Relaxed surfaces of KHf4N5 (R-3m)

Miller indices refer to the conventional cell with roughly a = 3.2 Å, c = 42.7 Å. A slab's termination, or an adsorbate's site, needn't be the most stable one. Unless it was free, the lattice is the bulk crystal's, which may come from another functional.

A (0001) slab (8 Hf, 2 K and 10 N atoms), relaxed in r2SCAN:
20
Lattice="3.2362 0 0 0 5.6053 0 0 0 29.8146" pbc="T T F"
K 0 0.076 7.864
N 1.618 4.696 9.912
N 0 1.839 9.964
Hf 0 3.721 10.805
Hf 1.618 0.942 10.891
N 1.618 2.813 12.322
N 0 5.593 12.345
Hf 0 1.873 13.647
Hf 1.618 4.665 13.633
N 1.618 0.934 14.907
N 0 3.737 14.907
Hf 1.618 2.809 16.182
Hf 0 5.6 16.168
N 0 1.881 17.469
N 1.618 4.661 17.493
Hf 1.618 0.927 18.924
Hf 0 3.752 19.01
N 0 0.029 19.85
N 1.618 2.778 19.903
K 0 1.793 21.95

A (1 0 -1 10) slab (20 Hf, 5 K and 25 N atoms), relaxed in r2SCAN:
50
Lattice="3.2362 0 0 0 17.0431 0 0 0 25.7174" pbc="T T F"
K 1.618 6.261 7.627
N 0 8.71 7.797
Hf 1.618 9.898 8.076
N 0 11.781 8.17
N 0 14.79 8.224
N 0 0.882 8.299
Hf 1.618 13.246 8.329
Hf 1.618 2.492 8.486
N 0 3.846 8.461
Hf 1.618 16.365 8.476
N 1.618 10.097 10.157
K 0 7.782 10.388
Hf 0 11.399 10.445
N 1.618 13.131 10.435
Hf 0 4.26 10.549
Hf 0 0.816 10.634
N 1.618 2.491 10.601
Hf 0 14.794 10.558
N 1.618 16.326 10.613
N 1.618 5.549 10.792
N 0 11.66 12.536
Hf 1.618 12.986 12.796
Hf 1.618 16.287 12.812
N 0 0.84 12.859
Hf 1.618 2.437 12.905
N 0 4.055 12.854
Hf 1.618 5.738 12.921
K 1.618 9.362 12.859
N 0 14.669 12.864
N 0 7.064 13.181
N 1.618 13.174 14.926
Hf 0 0.864 15.083
N 1.618 2.397 15.105
N 1.618 16.233 15.116
Hf 0 3.93 15.159
Hf 0 14.463 15.168
N 1.618 5.592 15.282
Hf 0 7.325 15.273
K 0 10.942 15.33
N 1.618 8.626 15.561
Hf 1.618 2.359 17.241
Hf 1.618 16.232 17.232
N 0 14.878 17.257
N 0 0.798 17.418
Hf 1.618 5.478 17.388
N 0 3.933 17.493
N 0 6.943 17.547
Hf 1.618 8.826 17.641
N 0 10.014 17.921
K 1.618 12.463 18.091

A (10-17) slab (16 Hf, 4 K and 20 N atoms), relaxed in r2SCAN with the first 15 atoms held:
40
Lattice="3.2362 0 0 -1.6181 15.683 0 0 0 25.8342" pbc="T T F"
N 1.618 0.617 11.026
Hf 0 2.226 11.315
N 1.618 3.751 11.643
Hf 0 5.276 11.972
N 1.618 6.886 12.261
Hf 0 8.568 12.517
K 0 12.177 12.917
N 1.618 14.51 12.875
N 1.618 9.844 12.959
Hf 1.618 0.103 13.317
N 0 1.785 13.573
Hf 1.618 3.395 13.863
N 0 4.92 14.191
Hf 1.618 6.445 14.519
N 0 8.055 14.808
K 0 10.892 6.116
N 1.618 12.534 7.52
Hf 0 13.601 8.166
N 1.618 15.339 8.575
Hf 1.618 1.087 8.954
N 0 2.637 9.033
Hf 1.618 4.099 9.547
N 0 5.679 9.739
K 1.618 10.862 9.92
Hf 1.618 7.269 10.135
N 0 13.334 10.237
N 0 8.562 10.386
Hf 1.618 14.567 10.769
Hf 1.618 9.847 15.09
N 1.618 0.135 15.447
N 0 11.037 15.56
Hf 0 1.423 15.666
N 1.618 2.995 16.121
K 1.618 13.546 16.154
Hf 0 4.567 16.287
N 1.618 6.026 16.776
Hf 0 7.63 16.879
N 1.618 8.971 17.234
Hf 0 10.83 17.701
N 1.618 11.845 18.164

A (10-17) slab (32 Hf, 8 K and 40 N atoms), relaxed in r2SCAN:
80
Lattice="6.4724 0 0 -1.6181 15.683 0 0 0 25.7495" pbc="T T F"
N 1.618 4.04 7.978
Hf 0.045 5.339 8.257
Hf 3.192 5.339 8.257
N 1.618 6.902 8.42
N 4.854 6.912 8.476
K 0.002 12.199 8.5
K 3.235 12.206 8.496
Hf -0.007 8.444 8.86
Hf 3.243 8.444 8.859
N 4.854 9.8 9.048
N 1.618 9.792 9.067
N 1.619 14.524 9.056
N 4.854 14.523 9.057
Hf 0 15.656 9.473
Hf 3.236 15.667 9.481
N -0.018 1.814 9.828
N 3.254 1.814 9.828
Hf 1.618 3.219 9.874
Hf 4.854 3.226 10.037
N 0.002 4.857 10.347
N 3.234 4.857 10.347
Hf 1.618 6.435 10.699
Hf 4.854 6.442 10.693
N -0.004 8.086 10.942
N 3.241 8.086 10.942
Hf 1.618 9.821 11.168
Hf 4.854 9.829 11.167
K 1.619 13.316 11.516
K 4.854 13.32 11.517
N 0 11.043 11.62
N 3.236 11.043 11.621
N 0 15.63 11.564
N 3.236 15.63 11.573
Hf 0.004 1.198 12.01
Hf 3.232 1.197 12.01
N 1.618 2.944 12.279
N 4.854 2.945 12.267
Hf 0.014 4.527 12.551
Hf 3.222 4.527 12.551
N 1.618 6.098 12.898
N 4.854 6.079 12.851
Hf -0.014 7.65 13.198
Hf 3.25 7.65 13.198
N 1.618 9.232 13.483
N 4.854 9.233 13.47
Hf -0.004 10.979 13.739
Hf 3.241 10.98 13.74
N 0 1.134 14.129
N 3.237 1.134 14.129
N 1.618 12.23 14.177
N 4.854 12.23 14.185
K 0.001 14.54 14.232
K 3.235 14.544 14.234
Hf 1.618 2.348 14.583
Hf 4.854 2.357 14.581
N 0.004 4.091 14.808
N 3.232 4.091 14.808
Hf 1.618 5.735 15.057
Hf 4.854 5.742 15.051
N -0.002 7.32 15.403
N 3.238 7.32 15.403
Hf 1.618 8.951 15.713
Hf 4.854 8.958 15.875
N 0.018 10.363 15.921
N 3.218 10.363 15.921
Hf 1.618 12.193 16.268
Hf 4.854 12.204 16.277
N 1.618 2.377 16.702
N 4.854 2.385 16.682
N 0.001 13.337 16.692
N 3.235 13.336 16.694
Hf 0.007 3.734 16.89
Hf 3.229 3.733 16.89
K 4.853 15.662 17.249
N 1.618 5.265 17.274
N 4.854 5.275 17.329
K 1.619 15.654 17.254
Hf -0.045 6.838 17.492
Hf 3.281 6.838 17.493
N 4.854 8.137 17.772

A (10-14) slab (16 Hf, 4 K and 20 N atoms), relaxed in r2SCAN:
40
Lattice="3.2362 0 0 0 14.7362 0 0 0 28.3921" pbc="T T F"
N 0 0.667 7.64
Hf 1.618 1.585 8.294
N 0 3.271 9.145
K 0 13.354 9.122
Hf 1.618 4.526 9.781
N 0 6.051 10.207
N 1.618 0.907 10.337
Hf 1.618 7.45 10.869
Hf 0 1.987 11.048
N 0 8.908 11.33
N 1.618 3.69 11.704
Hf 1.618 10.46 11.97
Hf 0 5.193 12.376
N 0 11.697 12.443
K 1.618 13.962 12.652
N 1.618 6.719 12.796
N 0 1.556 13.151
Hf 0 8.144 13.504
Hf 1.618 2.709 13.8
N 1.618 9.702 13.922
N 0 4.323 14.47
Hf 0 11.317 14.592
Hf 1.618 5.882 14.888
N 1.618 12.47 15.241
N 0 7.307 15.596
K 0 0.064 15.74
N 1.618 2.329 15.949
Hf 1.618 8.832 16.016
Hf 0 3.565 16.422
N 0 10.336 16.689
N 1.618 5.118 17.063
Hf 1.618 12.038 17.344
Hf 0 6.576 17.523
N 0 13.118 18.055
N 1.618 7.975 18.185
Hf 0 9.5 18.611
N 1.618 10.755 19.247
K 1.618 0.672 19.27
Hf 0 12.441 20.098
N 1.618 13.358 20.752
